Relaxed structures from a DFT study of Zr on Cu's site at the 1/2⟨110⟩ edge dislocation in Cu (Fm-3m)

They can include metastable forms and reference structures, such as a clean host or a free molecule. Learned potentials proposed many of the starting structures, and made any amorphous part.

The defect in the dipole's cell (Cu743Zr), relaxed in PBEsol with the first 506 atoms held:
744
Lattice="39.2928 0 0 0.0652 24.6673 2.1821 0 0 8.7284" pbc="T T T"
Cu 5.089 1.185 0.643
Cu 7.713 1.241 0.63
Cu 12.999 1.242 0.629
Cu 15.63 1.194 0.639
Cu 10.354 1.254 0.627
Cu 18.799 7.198 0.646
Cu 23.487 0.863 0.704
Cu 20.872 0.974 0.684
Cu 18.251 1.096 0.66
Cu 4.413 7.314 0.707
Cu 16.393 7.328 0.745
Cu 6.801 7.376 0.841
Cu 14.007 7.36 0.882
Cu 9.194 7.347 0.952
Cu 11.606 7.337 0.968
Cu 11.69 3.262 1.247
Cu 1.09 3.043 1.344
Cu 19.637 3.057 1.338
Cu 3.714 3.163 1.313
Cu 6.355 3.248 1.277
Cu 14.358 3.248 1.267
Cu 17.007 3.177 1.303
Cu 9.016 3.266 1.251
Cu 25.071 9.005 1.345
Cu 27.552 8.967 1.328
Cu 30.038 8.955 1.322
Cu 32.524 8.962 1.328
Cu 35.009 8.998 1.342
Cu 27.433 2.8 1.384
Cu 22.25 2.94 1.364
Cu 24.846 2.852 1.379
Cu 22.6 9.085 1.366
Cu 37.483 9.075 1.36
Cu 0.648 9.191 1.385
Cu 20.147 9.207 1.397
Cu 3.089 9.328 1.43
Cu 17.708 9.346 1.448
Cu 22.742 15.31 1.433
Cu 5.526 9.432 1.498
Cu 15.269 9.433 1.52
Cu 20.303 15.45 1.482
Cu 5.437 15.64 1.531
Cu 15.375 15.643 1.532
Cu 17.848 15.568 1.511
Cu 7.921 15.679 1.546
Cu 12.893 15.679 1.548
Cu 10.399 9.442 1.607
Cu 12.832 9.444 1.587
Cu 7.966 9.455 1.571
Cu 10.407 15.689 1.554
Cu 10.356 5.27 1.825
Cu 13.034 5.269 1.841
Cu 4.961 5.233 1.935
Cu 15.742 5.24 1.909
Cu 7.671 5.276 1.856
Cu 21.044 5.02 2.031
Cu 38.989 5.01 2.039
Cu 2.3 5.124 2.001
Cu 18.425 5.138 1.986
Cu 28.745 4.833 2.072
Cu 31.298 4.831 2.073
Cu 23.625 4.925 2.056
Cu 26.189 4.862 2.068
Cu 33.853 4.858 2.071
Cu 36.414 4.918 2.061
Cu 23.883 11.112 2.106
Cu 26.346 11.054 2.075
Cu 21.429 11.22 2.137
Cu 24.061 17.325 2.143
Cu 1.818 11.341 2.164
Cu 18.982 11.357 2.171
Cu 4.266 11.46 2.203
Cu 6.72 11.522 2.248
Cu 16.533 11.468 2.212
Cu 21.652 17.459 2.234
Cu 24.803 23.457 2.235
Cu 22.181 23.559 2.213
Cu 19.561 23.681 2.189
Cu 3.9 23.779 2.171
Cu 16.947 23.789 2.17
Cu 6.506 23.856 2.16
Cu 9.114 23.892 2.158
Cu 11.727 23.894 2.159
Cu 14.338 23.862 2.16
Cu 9.175 11.532 2.286
Cu 11.625 11.528 2.291
Cu 14.078 11.518 2.26
Cu 19.193 17.585 2.266
Cu 6.636 17.729 2.274
Cu 14.188 17.732 2.275
Cu 16.699 17.677 2.273
Cu 9.154 17.755 2.276
Cu 11.671 17.755 2.277
Cu 3.779 1.138 2.835
Cu 6.399 1.22 2.817
Cu 14.316 1.224 2.814
Cu 16.941 1.15 2.831
Cu 9.031 1.251 2.81
Cu 11.678 1.251 2.809
Cu 24.998 6.94 2.784
Cu 27.512 6.899 2.781
Cu 30.03 6.886 2.78
Cu 32.547 6.896 2.782
Cu 35.064 6.934 2.784
Cu 22.495 7.017 2.787
Cu 37.572 7.008 2.784
Cu 0.765 7.115 2.794
Cu 20.02 7.13 2.805
Cu 3.209 7.248 2.841
Cu 25.143 13.148 2.826
Cu 24.791 0.82 2.893
Cu 22.18 0.915 2.877
Cu 19.562 1.036 2.854
Cu 17.591 7.269 2.869
Cu 22.69 13.235 2.871
Cu 20.244 13.369 2.907
Cu 3.01 13.484 2.937
Cu 17.794 13.494 2.938
Cu 5.608 7.36 2.953
Cu 15.2 7.36 2.996
Cu 5.47 13.57 2.965
Cu 7.936 13.607 2.993
Cu 10.403 13.612 3.007
Cu 12.869 13.604 2.997
Cu 15.334 13.572 2.97
Cu 20.692 19.578 3.042
Cu 18.099 19.684 3.009
Cu 5.306 19.753 2.991
Cu 7.864 19.8 2.985
Cu 10.417 19.815 2.985
Cu 12.971 19.803 2.987
Cu 15.529 19.76 2.993
Cu 12.81 7.347 3.118
Cu 7.995 7.365 3.088
Cu 23.334 19.458 3.099
Cu 10.399 7.336 3.155
Cu 7.683 3.263 3.444
Cu 10.353 3.264 3.428
Cu 13.026 3.259 3.437
Cu 20.946 2.996 3.534
Cu 2.4 3.104 3.512
Cu 18.324 3.12 3.504
Cu 5.032 3.214 3.477
Cu 15.685 3.222 3.467
Cu 23.833 9.04 3.537
Cu 26.311 8.982 3.518
Cu 28.795 8.958 3.506
Cu 31.281 8.956 3.506
Cu 33.767 8.975 3.517
Cu 36.248 9.031 3.533
Cu 26.14 2.821 3.565
Cu 23.549 2.892 3.555
Cu 21.371 9.142 3.562
Cu 38.715 9.129 3.553
Cu 1.87 9.259 3.587
Cu 18.926 9.278 3.602
Cu 4.307 9.389 3.643
Cu 23.96 15.253 3.582
Cu 21.523 15.38 3.643
Cu 14.05 9.445 3.74
Cu 16.489 9.4 3.664
Cu 6.747 9.452 3.719
Cu 19.077 15.513 3.68
Cu 4.199 15.605 3.705
Cu 16.613 15.611 3.704
Cu 6.678 15.664 3.721
Cu 9.164 15.687 3.733
Cu 11.65 15.686 3.735
Cu 14.135 15.665 3.723
Cu 22.108 21.536 3.732
Cu 19.487 21.659 3.703
Cu 6.545 21.821 3.673
Cu 14.296 21.827 3.674
Cu 16.885 21.76 3.683
Cu 9.128 21.856 3.671
Cu 11.711 21.858 3.672
Cu 9.183 9.448 3.778
Cu 11.615 9.441 3.786
Cu 9.018 5.274 4.016
Cu 11.693 5.269 4.009
Cu 17.093 5.196 4.133
Cu 6.315 5.265 4.074
Cu 14.385 5.262 4.051
Cu 24.909 4.889 4.246
Cu 35.132 4.884 4.25
Cu 22.338 4.968 4.228
Cu 37.699 4.961 4.234
Cu 0.993 5.065 4.204
Cu 19.741 5.077 4.194
Cu 3.622 5.183 4.154
Cu 27.579 11.041 4.244
Cu 27.468 4.844 4.253
Cu 30.021 4.828 4.255
Cu 32.575 4.841 4.255
Cu 25.114 11.077 4.273
Cu 22.654 11.16 4.304
Cu 20.205 11.288 4.336
Cu 5.203 23.822 4.347
Cu 15.642 23.831 4.346
Cu 7.809 23.879 4.34
Cu 10.42 23.897 4.341
Cu 13.033 23.882 4.341
Cu 3.041 11.406 4.365
Cu 17.758 11.419 4.373
Cu 5.492 11.499 4.407
Cu 15.305 11.501 4.418
Cu 22.862 17.388 4.38
Cu 20.428 17.526 4.438
Cu 23.492 23.503 4.407
Cu 20.87 23.62 4.383
Cu 18.253 23.739 4.361
Cu 7.948 11.531 4.452
Cu 10.4 11.53 4.475
Cu 12.851 11.526 4.461
Cu 17.949 17.636 4.453
Cu 5.379 17.704 4.455
Cu 7.895 17.745 4.457
Cu 12.93 17.747 4.459
Cu 15.445 17.709 4.456
Cu 10.413 17.758 4.459
Cu 20.872 0.974 5.048
Cu 18.251 1.096 5.024
Cu 5.089 1.185 5.007
Cu 7.713 1.241 4.994
Cu 12.999 1.242 4.993
Cu 15.63 1.194 5.003
Cu 10.354 1.254 4.991
Cu 26.254 6.915 4.964
Cu 28.771 6.889 4.962
Cu 31.288 6.888 4.963
Cu 33.806 6.911 4.966
Cu 23.744 6.974 4.967
Cu 36.32 6.966 4.966
Cu 21.253 7.069 4.975
Cu 38.819 7.058 4.969
Cu 1.993 7.179 4.992
Cu 18.799 7.198 5.011
Cu 23.916 13.183 5.031
Cu 23.487 0.863 5.068
Cu 4.413 7.314 5.071
Cu 16.393 7.328 5.109
Cu 21.467 13.3 5.072
Cu 19.02 13.436 5.105
Cu 4.239 13.533 5.133
Cu 16.565 13.54 5.136
Cu 6.801 7.376 5.206
Cu 14.007 7.36 5.246
Cu 6.703 13.594 5.162
Cu 9.17 13.612 5.185
Cu 11.636 13.61 5.187
Cu 14.101 13.593 5.167
Cu 22.005 19.517 5.248
Cu 19.391 19.634 5.205
Cu 16.812 19.727 5.182
Cu 6.586 19.781 5.169
Cu 9.141 19.811 5.166
Cu 11.694 19.812 5.167
Cu 14.249 19.785 5.171
Cu 9.194 7.347 5.316
Cu 11.606 7.337 5.332
Cu 6.355 3.248 5.641
Cu 14.358 3.248 5.632
Cu 9.016 3.266 5.615
Cu 11.69 3.262 5.612
Cu 27.433 2.8 5.749
Cu 22.25 2.94 5.728
Cu 24.846 2.852 5.743
Cu 1.09 3.043 5.708
Cu 19.637 3.057 5.702
Cu 3.714 3.163 5.677
Cu 17.007 3.177 5.668
Cu 25.071 9.005 5.709
Cu 27.552 8.967 5.693
Cu 30.038 8.955 5.686
Cu 32.524 8.962 5.692
Cu 35.009 8.998 5.707
Cu 22.6 9.085 5.73
Cu 37.483 9.075 5.724
Cu 0.648 9.191 5.75
Cu 20.147 9.207 5.761
Cu 3.089 9.328 5.794
Cu 17.708 9.346 5.812
Cu 22.742 15.31 5.798
Cu 20.303 15.45 5.846
Cu 5.526 9.432 5.862
Cu 15.269 9.433 5.884
Cu 7.966 9.455 5.936
Cu 5.437 15.64 5.896
Cu 15.375 15.643 5.896
Cu 17.848 15.568 5.875
Cu 7.921 15.679 5.91
Cu 10.407 15.689 5.918
Cu 12.893 15.679 5.912
Cu 23.424 21.477 5.933
Cu 20.795 21.598 5.898
Cu 18.184 21.713 5.874
Cu 5.251 21.791 5.859
Cu 7.837 21.843 5.854
Cu 13.003 21.847 5.855
Cu 15.589 21.798 5.86
Cu 10.42 21.861 5.854
Cu 10.399 9.442 5.971
Cu 12.832 9.444 5.951
Cu 7.671 5.276 6.22
Cu 10.356 5.27 6.189
Cu 13.034 5.268 6.205
Cu 18.425 5.138 6.35
Cu 4.961 5.233 6.299
Cu 15.742 5.24 6.273
Cu 28.745 4.833 6.436
Cu 31.298 4.831 6.437
Cu 23.625 4.925 6.421
Cu 26.189 4.862 6.432
Cu 33.853 4.858 6.435
Cu 36.414 4.918 6.425
Cu 21.044 5.02 6.395
Cu 38.989 5.01 6.403
Cu 2.3 5.124 6.365
Cu 26.346 11.054 6.439
Cu 23.883 11.112 6.471
Cu 21.429 11.22 6.501
Cu 1.818 11.341 6.528
Cu 18.982 11.357 6.535
Cu 24.061 17.325 6.507
Cu 3.9 23.779 6.536
Cu 16.947 23.789 6.534
Cu 6.506 23.856 6.524
Cu 9.114 23.892 6.523
Cu 11.727 23.894 6.523
Cu 14.338 23.862 6.525
Cu 4.266 11.46 6.567
Cu 6.72 11.522 6.612
Cu 9.175 11.532 6.65
Cu 14.078 11.518 6.624
Cu 16.533 11.468 6.577
Cu 21.652 17.459 6.599
Cu 19.193 17.585 6.631
Cu 6.636 17.729 6.638
Cu 14.188 17.732 6.639
Cu 16.699 17.677 6.637
Cu 9.154 17.755 6.641
Cu 11.671 17.755 6.642
Cu 24.803 23.457 6.599
Cu 22.181 23.559 6.577
Cu 19.561 23.681 6.553
Cu 11.625 11.528 6.655
Cu 24.998 6.94 7.148
Cu 27.512 6.899 7.145
Cu 30.03 6.886 7.144
Cu 32.547 6.896 7.146
Cu 35.064 6.934 7.148
Cu 37.572 7.008 7.148
Cu 22.18 0.915 7.241
Cu 19.562 1.036 7.218
Cu 3.779 1.138 7.199
Cu 6.399 1.22 7.181
Cu 14.316 1.224 7.178
Cu 16.941 1.15 7.195
Cu 9.031 1.251 7.173
Cu 11.678 1.251 7.173
Cu 22.495 7.017 7.151
Cu 0.765 7.115 7.157
Cu 20.02 7.13 7.168
Cu 3.209 7.248 7.204
Cu 17.591 7.269 7.233
Cu 25.143 13.148 7.19
Cu 22.69 13.235 7.235
Cu 24.791 0.82 7.256
Cu 5.608 7.36 7.316
Cu 20.244 13.369 7.271
Cu 3.01 13.484 7.302
Cu 17.794 13.494 7.303
Cu 5.47 13.57 7.33
Cu 15.334 13.572 7.334
Cu 7.864 19.8 7.349
Cu 10.417 19.815 7.349
Cu 15.2 7.36 7.36
Cu 7.936 13.607 7.357
Cu 10.403 13.612 7.371
Cu 12.869 13.604 7.362
Cu 20.692 19.578 7.406
Cu 18.099 19.684 7.374
Cu 5.306 19.753 7.355
Cu 12.971 19.803 7.351
Cu 15.529 19.76 7.357
Cu 10.399 7.336 7.519
Cu 12.809 7.347 7.482
Cu 7.995 7.365 7.452
Cu 23.334 19.458 7.463
Cu 5.032 3.214 7.841
Cu 15.685 3.222 7.83
Cu 7.683 3.263 7.808
Cu 10.353 3.264 7.792
Cu 13.026 3.259 7.801
Cu 26.14 2.821 7.929
Cu 23.549 2.892 7.919
Cu 20.946 2.996 7.898
Cu 2.4 3.104 7.875
Cu 18.324 3.12 7.868
Cu 23.833 9.04 7.901
Cu 26.311 8.982 7.882
Cu 28.795 8.958 7.869
Cu 31.281 8.956 7.869
Cu 33.767 8.975 7.881
Cu 36.248 9.031 7.896
Cu 21.371 9.142 7.926
Cu 38.715 9.129 7.917
Cu 23.96 15.253 7.947
Cu 1.87 9.259 7.951
Cu 18.926 9.278 7.965
Cu 4.307 9.389 8.007
Cu 16.489 9.4 8.028
Cu 21.523 15.379 8.007
Cu 19.077 15.513 8.045
Cu 6.545 21.821 8.037
Cu 14.296 21.827 8.038
Cu 16.885 21.76 8.048
Cu 9.128 21.856 8.036
Cu 11.711 21.858 8.036
Cu 9.183 9.448 8.142
Cu 14.05 9.445 8.104
Cu 6.747 9.452 8.083
Cu 4.199 15.605 8.07
Cu 16.613 15.611 8.069
Cu 6.678 15.664 8.086
Cu 9.164 15.687 8.098
Cu 11.65 15.686 8.099
Cu 14.135 15.665 8.088
Cu 22.108 21.536 8.097
Cu 19.487 21.659 8.067
Cu 11.615 9.441 8.15
Cu 6.315 5.265 8.438
Cu 9.018 5.274 8.38
Cu 11.693 5.269 8.373
Cu 14.385 5.262 8.414
Cu 3.622 5.183 8.518
Cu 17.093 5.196 8.497
Cu 27.468 4.844 8.616
Cu 30.021 4.828 8.618
Cu 32.575 4.841 8.619
Cu 24.909 4.889 8.609
Cu 35.132 4.884 8.613
Cu 22.338 4.968 8.592
Cu 37.699 4.961 8.597
Cu 0.993 5.065 8.568
Cu 19.741 5.077 8.558
Cu 27.579 11.041 8.608
Cu 25.114 11.077 8.637
Cu 22.654 11.16 8.668
Cu 20.205 11.288 8.699
Cu 3.041 11.406 8.729
Cu 17.758 11.419 8.737
Cu 22.862 17.388 8.744
Cu 20.87 23.62 8.748
Cu 18.253 23.739 8.725
Cu 5.203 23.822 8.711
Cu 15.642 23.831 8.711
Cu 7.809 23.879 8.705
Cu 10.42 23.897 8.706
Cu 13.033 23.882 8.706
Cu 5.492 11.499 8.771
Cu 7.948 11.531 8.816
Cu 10.4 11.53 8.839
Cu 12.851 11.526 8.825
Cu 15.305 11.501 8.782
Cu 20.428 17.526 8.803
Cu 17.949 17.636 8.818
Cu 5.379 17.704 8.82
Cu 7.895 17.745 8.822
Cu 12.93 17.747 8.823
Cu 15.445 17.709 8.821
Cu 10.413 17.758 8.824
Cu 23.492 23.503 8.771
Cu 26.254 6.915 9.328
Cu 28.771 6.889 9.326
Cu 31.288 6.888 9.327
Cu 33.806 6.911 9.329
Cu 23.744 6.974 9.331
Cu 36.32 6.966 9.33
Cu 21.253 7.069 9.338
Cu 38.819 7.058 9.332
Cu 1.993 7.179 9.356
Cu 23.916 13.183 9.396
Cu 21.467 13.3 9.436
Cu 19.02 13.436 9.47
Cu 4.239 13.533 9.498
Cu 16.565 13.54 9.501
Cu 6.703 13.594 9.527
Cu 9.17 13.612 9.549
Cu 14.101 13.593 9.532
Cu 16.812 19.727 9.546
Cu 6.586 19.781 9.534
Cu 9.141 19.811 9.531
Cu 11.694 19.812 9.532
Cu 14.249 19.785 9.536
Cu 11.636 13.61 9.552
Cu 22.005 19.517 9.613
Cu 19.391 19.634 9.57
Cu 18.184 21.713 10.239
Cu 5.251 21.791 10.224
Cu 7.837 21.843 10.218
Cu 13.003 21.847 10.22
Cu 15.589 21.798 10.224
Cu 10.42 21.861 10.219
Cu 23.424 21.477 10.297
Cu 20.795 21.598 10.263
Cu 26.094 0.789 0.714
Cu 28.707 0.751 0.707
Cu 31.315 0.754 0.705
Cu 33.926 0.791 0.698
Cu 36.535 0.866 0.692
Cu 39.146 0.968 0.678
Cu 2.472 1.085 0.664
Cu 30.015 2.786 1.38
Cu 32.598 2.799 1.379
Cu 35.182 2.85 1.374
Cu 37.776 2.936 1.361
Cu 25.177 15.215 1.364
Cu 34.93 15.165 1.382
Cu 37.364 15.304 1.449
Cu 0.508 15.443 1.49
Cu 2.963 15.559 1.514
Cu 28.842 17.298 1.926
Cu 31.254 17.307 1.923
Cu 33.614 17.127 1.995
Cu 26.445 17.278 2.014
Cu 28.809 11.031 2.054
Cu 31.276 11.024 2.056
Cu 33.745 11.036 2.08
Cu 36.212 11.095 2.106
Cu 38.667 11.207 2.132
Cu 36.014 17.329 2.184
Cu 38.453 17.457 2.249
Cu 27.424 23.408 2.243
Cu 30.078 23.382 2.23
Cu 32.71 23.41 2.224
Cu 35.349 23.471 2.207
Cu 37.968 23.557 2.198
Cu 1.296 23.676 2.187
Cu 1.632 17.574 2.269
Cu 4.127 17.667 2.271
Cu 27.596 13.117 2.783
Cu 30.045 13.108 2.763
Cu 32.496 13.09 2.791
Cu 34.957 13.114 2.838
Cu 27.395 0.77 2.897
Cu 29.993 0.772 2.899
Cu 32.624 0.763 2.883
Cu 35.228 0.819 2.877
Cu 37.855 0.933 2.877
Cu 1.165 1.029 2.857
Cu 37.413 13.219 2.872
Cu 0.562 13.36 2.909
Cu 0.208 19.571 3.026
Cu 2.759 19.673 3.002
Cu 36.911 19.471 3.06
Cu 26.014 19.384 3.175
Cu 28.676 19.373 3.223
Cu 31.323 19.378 3.243
Zr 34.118 19.362 3.18
Cu 36.475 2.889 3.55
Cu 39.082 2.995 3.539
Cu 33.697 15.143 3.531
Cu 26.398 15.198 3.509
Cu 28.833 15.198 3.458
Cu 31.262 15.186 3.46
Cu 28.719 2.797 3.568
Cu 31.31 2.788 3.562
Cu 33.89 2.822 3.557
Cu 36.151 15.214 3.598
Cu 38.579 15.379 3.652
Cu 1.734 15.503 3.687
Cu 38.08 21.552 3.722
Cu 1.377 21.656 3.7
Cu 3.964 21.753 3.683
Cu 24.738 21.432 3.77
Cu 27.381 21.391 3.799
Cu 30.027 21.396 3.805
Cu 32.639 21.457 3.817
Cu 35.499 21.51 3.766
Cu 27.641 17.286 4.141
Cu 30.047 17.3 4.095
Cu 30.044 11.03 4.233
Cu 32.51 11.027 4.25
Cu 32.457 17.265 4.157
Cu 34.979 11.057 4.277
Cu 37.441 11.147 4.301
Cu 0.597 11.274 4.33
Cu 34.867 17.155 4.347
Cu 25.255 17.287 4.263
Cu 37.242 17.398 4.407
Cu 0.393 17.52 4.443
Cu 26.11 23.429 4.424
Cu 28.735 23.407 4.426
Cu 31.344 23.44 4.433
Cu 34.033 23.428 4.392
Cu 36.7 23.55 4.404
Cu 39.29 23.625 4.379
Cu 2.601 23.732 4.363
Cu 2.876 17.625 4.453
Cu 39.149 0.97 5.049
Cu 2.474 1.087 5.029
Cu 26.369 13.125 4.984
Cu 28.822 13.112 4.951
Cu 31.273 13.107 4.955
Cu 33.727 13.099 4.999
Cu 36.185 13.16 5.04
Cu 31.323 0.746 5.066
Cu 26.091 0.791 5.079
Cu 28.699 0.758 5.081
Cu 33.927 0.786 5.052
Cu 36.531 0.858 5.052
Cu 38.632 13.291 5.073
Cu 1.784 13.425 5.107
Cu 38.205 19.52 5.218
Cu 1.477 19.626 5.2
Cu 4.033 19.717 5.177
Cu 24.669 19.411 5.318
Cu 35.613 19.379 5.347
Cu 27.359 19.373 5.393
Cu 29.999 19.373 5.41
Cu 32.621 19.367 5.476
Cu 30.048 15.197 5.632
Cu 30.019 2.783 5.745
Cu 32.6 2.795 5.744
Cu 35.181 2.846 5.738
Cu 37.774 2.934 5.726
Cu 25.178 15.214 5.728
Cu 27.615 15.192 5.658
Cu 32.482 15.175 5.677
Cu 34.925 15.152 5.779
Cu 37.358 15.305 5.81
Cu 0.505 15.445 5.853
Cu 2.963 15.558 5.878
Cu 34.092 21.343 5.88
Cu 36.771 21.487 5.921
Cu 0.082 21.604 5.897
Cu 2.672 21.707 5.874
Cu 26.058 21.402 5.969
Cu 28.704 21.391 5.993
Cu 31.345 21.397 5.995
Cu 28.835 17.295 6.288
Cu 31.242 17.29 6.291
Cu 28.81 11.032 6.417
Cu 31.277 11.028 6.419
Cu 33.745 11.038 6.444
Cu 26.444 17.276 6.38
Cu 33.643 17.261 6.394
Cu 36.211 11.097 6.471
Cu 38.666 11.209 6.497
Cu 36.039 17.304 6.565
Cu 38.46 17.459 6.614
Cu 1.633 17.575 6.633
Cu 4.128 17.668 6.636
Cu 27.419 23.412 6.613
Cu 30.051 23.405 6.613
Cu 32.724 23.383 6.571
Cu 35.343 23.443 6.56
Cu 37.981 23.564 6.571
Cu 1.3 23.679 6.557
Cu 27.595 13.115 7.145
Cu 30.045 13.107 7.128
Cu 32.624 0.759 7.247
Cu 35.228 0.816 7.239
Cu 37.836 0.909 7.231
Cu 1.162 1.027 7.22
Cu 32.5 13.1 7.158
Cu 34.957 13.114 7.212
Cu 37.409 13.226 7.239
Cu 30.018 0.741 7.25
Cu 27.398 0.767 7.261
Cu 0.56 13.362 7.272
Cu 36.912 19.452 7.439
Cu 0.186 19.575 7.393
Cu 2.754 19.675 7.369
Cu 26.018 19.383 7.542
Cu 34.15 19.368 7.496
Cu 28.697 19.373 7.595
Cu 31.31 19.362 7.604
Cu 28.827 15.194 7.82
Cu 31.256 15.181 7.824
Cu 28.726 2.786 7.927
Cu 31.309 2.785 7.926
Cu 33.89 2.82 7.922
Cu 36.476 2.887 7.914
Cu 39.076 2.986 7.899
Cu 26.396 15.196 7.873
Cu 33.699 15.177 7.897
Cu 36.143 15.24 7.974
Cu 38.577 15.378 8.018
Cu 1.732 15.505 8.049
Cu 3.964 21.753 8.048
Cu 24.738 21.432 8.134
Cu 32.748 21.358 8.097
Cu 35.416 21.425 8.073
Cu 38.059 21.541 8.09
Cu 1.376 21.657 8.067
Cu 27.381 21.39 8.166
Cu 30.045 21.386 8.181
Cu 27.637 17.285 8.507
Cu 30.036 17.296 8.459
Cu 32.437 17.251 8.495
Cu 30.04 11.022 8.595
Cu 32.511 11.025 8.613
Cu 34.98 11.055 8.643
Cu 25.253 17.286 8.626
Cu 37.442 11.146 8.665
Cu 0.598 11.274 8.692
Cu 34.828 17.272 8.661
Cu 34.031 23.435 8.732
Cu 36.652 23.5 8.746
Cu 39.281 23.617 8.745
Cu 2.601 23.732 8.728
Cu 37.236 17.388 8.777
Cu 0.393 17.519 8.81
Cu 2.876 17.624 8.817
Cu 26.109 23.429 8.79
Cu 28.743 23.398 8.794
Cu 31.408 23.378 8.77
Cu 26.368 13.126 9.349
Cu 28.818 13.113 9.315
Cu 31.261 13.085 9.313
Cu 33.728 13.097 9.359
Cu 36.19 13.162 9.403
Cu 38.635 13.289 9.437
Cu 1.785 13.425 9.47
Cu 4.032 19.717 9.542
Cu 32.734 19.345 9.65
Cu 35.562 19.413 9.575
Cu 38.19 19.514 9.6
Cu 1.471 19.625 9.557
Cu 24.669 19.411 9.682
Cu 27.363 19.374 9.751
Cu 30.026 19.371 9.792
Cu 32.456 15.121 10.021
Cu 27.613 15.194 10.025
Cu 30.042 15.2 9.998
Cu 34.079 21.44 10.248
Cu 2.669 21.705 10.239
Cu 26.059 21.401 10.333
Cu 31.424 21.354 10.334
Cu 36.728 21.478 10.273
Cu 0.069 21.597 10.256
Cu 28.717 21.383 10.352
